Relaxed point defects in Al2GeO5 (P-1)

Each is one defect in a periodic cell, named by the atoms that it adds and removes. Nearby atoms may have rearranged, and its site needn't be the most stable one. Unless it was free, the lattice is the bulk crystal's, which may come from another functional.

Al in place of one Ge atom (Al57Ge27O140, charge -1), relaxed in r2SCAN:
224
Lattice="9.9005 -4.8633 7.7004 11.2597 -2.2654 -7.7069 7.0681 9.387 7.702" pbc="T T T"
O 12.043 -2.615 -6.477
O 13.243 -0.718 -5.244
O 10.649 -0.613 -4.87
Al 11.925 -2.067 -4.698
O 13.364 -3.185 -4.152
O 14.805 0.894 -3.554
O 11.998 0.982 -3.492
Al 10.656 -0.157 -3.012
Al 16.211 -0.166 -3.026
O 11.878 -1.677 -2.84
Al 13.435 1.353 -2.561
O 9.291 -1.56 -2.462
O 14.927 -1.575 -2.468
Al 10.576 -2.922 -2.295
Al 16.213 -2.918 -2.29
Al 13.394 -2.751 -2.337
O 17.646 -4.07 -2.051
O 13.417 3.057 -2.062
O 14.774 -4.03 -1.904
O 16.189 3.099 -1.896
O 10.487 0.349 -1.224
O 16.174 0.336 -1.228
O 4.848 0.355 -1.227
O 7.878 0.413 -1.051
O 13.564 0.431 -1.048
Al 3.567 -0.961 -0.684
Al 9.215 -0.962 -0.696
Al 14.823 -0.929 -0.707
O 7.771 -2.182 -0.559
O 13.411 -2.195 -0.557
O 19.045 -2.179 -0.563
O 14.819 4.944 -0.554
O 10.582 -2.222 -0.467
O 16.209 -2.215 -0.47
Ge 10.549 1.981 -0.516
Ge 16.169 1.967 -0.522
O 17.633 4.909 -0.471
O 16.208 -4.91 0.467
Ge 6.385 -1.976 0.51
Ge 12.025 -1.977 0.505
Ge 17.649 -1.979 0.501
O 6.342 2.222 0.464
O 11.974 2.221 0.477
O 17.611 2.213 0.463
Ge 13.43 5.137 0.509
Ge 19.069 5.145 0.507
O 19.021 -4.945 0.553
O 9.156 2.18 0.555
O 14.801 2.187 0.567
Al 2.065 0.98 0.698
Al 7.713 0.968 0.685
Al 13.357 0.962 0.653
Al 18.984 0.963 0.682
O 9.035 -0.417 1.048
O 20.315 -0.416 1.045
O 16.08 6.709 1.046
O 3.393 -0.413 1.052
O 14.686 -0.419 1.061
O 12.064 -0.353 1.232
O 17.708 -0.353 1.232
O 6.428 -0.348 1.231
O 12.02 -3.102 1.893
O 17.66 -3.102 1.888
O 7.79 4.024 1.893
O 13.428 4.024 1.901
O 19.067 4.02 1.889
O 9.145 -3.055 2.049
O 20.424 -3.057 2.038
O 14.786 -3.06 2.054
O 10.553 4.07 2.051
O 16.192 4.068 2.051
Al 13.403 -4.366 2.331
Al 19.052 -4.372 2.33
Al 16.222 -4.197 2.288
Al 14.809 2.749 2.329
Al 9.171 2.755 2.329
Al 20.449 2.754 2.328
Al 6.344 2.927 2.288
Al 11.988 2.922 2.282
Al 17.624 2.924 2.279
Al 21.871 -4.184 2.358
Al 3.523 2.764 2.381
O 17.504 -5.567 2.457
O 7.638 1.561 2.458
O 13.272 1.556 2.454
O 18.911 1.559 2.456
Ge 14.777 -1.351 2.56
Ge 20.415 -1.355 2.556
Ge 3.492 -1.347 2.561
Ge 9.134 -1.348 2.559
Ge 10.54 5.775 2.56
Ge 16.18 5.775 2.556
O 14.917 -5.462 2.838
O 5.057 1.653 2.824
O 10.682 1.661 2.839
O 16.326 1.658 2.84
O 21.964 1.665 2.826
Al 6.307 0.199 3.011
Al 11.956 0.192 3.001
Al 17.594 0.187 3.006
Al 13.354 7.318 3.004
O 4.938 -0.997 3.494
O 10.578 -0.993 3.496
O 16.221 -0.997 3.5
O 21.857 -0.982 3.479
O 11.982 6.133 3.498
O 17.625 6.122 3.491
O 7.751 -0.91 3.555
O 13.392 -0.915 3.559
O 19.032 -0.913 3.554
O 9.156 6.219 3.555
O 14.795 6.215 3.554
O 13.424 -3.954 4.148
O 19.067 -3.95 4.143
O 9.193 3.174 4.146
O 14.835 3.169 4.146
O 20.475 3.166 4.143
O 10.598 -3.869 4.207
O 16.241 -3.869 4.206
O 6.367 3.259 4.196
O 12.007 3.256 4.204
O 17.648 3.253 4.203
O 23.284 3.258 4.199
Al 14.871 -5.052 4.697
Al 10.633 2.07 4.694
Al 16.278 2.067 4.694
Al 21.918 2.057 4.691
O 6.258 0.602 4.863
O 11.902 0.6 4.862
O 17.545 0.598 4.865
O 23.182 0.611 4.852
O 13.305 7.726 4.864
Ge 12.042 -3.512 5.144
Ge 17.689 -3.514 5.14
Ge 7.804 3.61 5.139
Ge 13.451 3.614 5.139
Ge 19.092 3.612 5.138
Ge 24.727 3.612 5.138
O 9.311 0.704 5.242
O 14.956 0.701 5.242
O 20.603 0.695 5.242
O 10.716 7.829 5.244
Al 10.596 -0.663 5.414
Al 16.242 -0.67 5.414
Al 21.909 -0.696 5.412
Al 7.768 -0.49 5.371
Al 13.415 -0.495 5.371
Al 19.068 -0.498 5.368
Al 24.664 -0.543 5.376
Al 6.355 6.459 5.414
Al 12.003 6.462 5.414
Al 9.176 6.629 5.371
Al 14.825 6.636 5.366
O 12.03 -1.807 5.654
O 17.675 -1.809 5.654
O 7.796 5.317 5.651
O 13.438 5.319 5.651
O 19.076 5.314 5.654
O 9.155 -1.758 5.812
O 14.796 -1.761 5.813
O 20.433 -1.761 5.807
O 10.563 5.365 5.807
O 16.203 5.363 5.803
O 10.52 2.614 6.47
O 16.159 2.614 6.47
O 21.799 2.613 6.468
O 13.551 2.68 6.649
O 19.19 2.676 6.648
O 24.825 2.677 6.646
O 12.142 -4.442 6.656
O 7.913 2.681 6.651
Al 9.231 1.298 7.017
Al 14.875 1.296 7.016
Al 20.522 1.292 7.01
Al 26.152 1.291 7.004
O 13.432 0.085 7.142
O 19.076 0.083 7.144
O 9.198 7.207 7.144
Ge 9.16 -2.877 7.203
Ge 14.792 -2.878 7.203
O 10.607 0.05 7.23
O 16.251 0.045 7.232
O 21.888 0.046 7.24
Ge 10.559 4.242 7.191
Ge 16.201 4.245 7.189
Ge 21.84 4.245 7.186
O 12.013 7.173 7.233
O 10.592 -2.636 8.182
Ge 12.044 0.274 8.216
Ge 17.689 0.281 8.211
O 11.999 4.484 8.165
O 17.639 4.478 8.17
O 13.41 -2.674 8.275
O 9.171 4.446 8.258
O 14.813 4.445 8.257
O 20.454 4.44 8.259
Al 13.371 3.226 8.389
Al 19.014 3.226 8.387
Al 24.653 3.226 8.385
O 14.702 1.849 8.751
O 20.34 1.846 8.751
O 12.09 1.912 8.927
O 17.732 1.912 8.931
O 23.371 1.908 8.93
O 12.047 -0.834 9.599
O 13.449 6.289 9.595
O 14.82 -0.79 9.735
O 10.572 6.334 9.747
Al 14.829 5.02 10.034
Al 12.005 5.194 9.99
Al 17.648 5.192 9.99
O 13.294 3.831 10.157
O 18.932 3.822 10.161
Ge 14.797 0.907 10.263
O 16.344 3.928 10.539
Al 11.974 2.455 10.71
Al 17.61 2.454 10.707
O 16.245 1.269 11.195
O 13.419 1.367 11.248
O 14.853 5.438 11.848
Al 16.291 4.331 12.401
O 17.565 2.863 12.565
O 14.976 2.964 12.945
O 16.177 4.88 14.175
